Relaxed crystal structures

FeTe4 (Cmcm), relaxed in r2SCAN+rVV10:
{"group": "Cmcm", "cell": {"a": 7.961, "b": 12.857, "c": 5.173}, "sites": [["Fe", "4a", 0, 0, 0], ["Te", "4c", 0, 0.1737, 0.25], ["Te", "4c", 0, 0.6185, 0.25], ["Te", "8g", 0.2438, 0.9033, 0.25]]}

FeTe4 (C2/m), relaxed in r2SCAN+rVV10:
{"group": "C2/m", "cell": {"a": 12.911, "b": 3.964, "c": 5.637, "beta": 103.35}, "sites": [["Fe", "2a", 0, 0, 0], ["Te", "4i", 0.1766, 0, 0.862], ["Te", "4i", 0.5638, 0, 0.3217]]}

FeTe4 (P21/c), relaxed in r2SCAN+rVV10:
{"group": "P2_1/c", "cell": {"a": 6.574, "b": 6.415, "c": 6.489, "beta": 104.71}, "sites": [["Fe", "2a", 0, 0, 0], ["Te", "4e", 0.1174, 0.139, 0.3947], ["Te", "4e", 0.3725, 0.6596, 0.5491]]}

FeTe4 (P21/c), no spin, relaxed in r2SCAN+rVV10:
{"group": "P2_1/c", "cell": {"a": 6.562, "b": 6.308, "c": 6.327, "beta": 99.85}, "sites": [["Fe", "2a", 0, 0, 0], ["Te", "4e", 0.1162, 0.1386, 0.3823], ["Te", "4e", 0.3544, 0.667, 0.5173]]}

FeTe4 (P21/c), relaxed in r2SCAN+rVV10:
{"group": "P2_1/c", "cell": {"a": 54.788, "b": 5.196, "c": 7.347, "beta": 93.3}, "sites": [["Fe", "4e", 0.03, 0, 0.1523], ["Fe", "4e", 0.09, 0, 0.4567], ["Fe", "4e", 0.1499, 0.5004, 0.2612], ["Fe", "4e", 0.21, 0.0043, 0.0659], ["Te", "4e", 0.0083, 0.2243, 0.4044], ["Te", "4e", 0.0517, 0.7243, 0.4001], ["Te", "4e", 0.0683, 0.2243, 0.7088], ["Te", "4e", 0.1117, 0.724, 0.7045], ["Te", "4e", 0.1283, 0.2246, 0.0131], ["Te", "4e", 0.1717, 0.7238, 0.0091], ["Te", "4e", 0.1882, 0.2268, 0.3166], ["Te", "4e", 0.2316, 0.7262, 0.315], ["Te", "4e", 0.2464, 0.2036, 0.5841], ["Te", "4e", 0.2899, 0.5802, 0.7165], ["Te", "4e", 0.3194, 0.5146, 0.4261], ["Te", "4e", 0.3537, 0.054, 0.5636], ["Te", "4e", 0.3852, 0.0375, 0.1846], ["Te", "4e", 0.4173, 0.0121, 0.8813], ["Te", "4e", 0.4507, 0.6094, 0.019], ["Te", "4e", 0.484, 0.507, 0.6525]]}
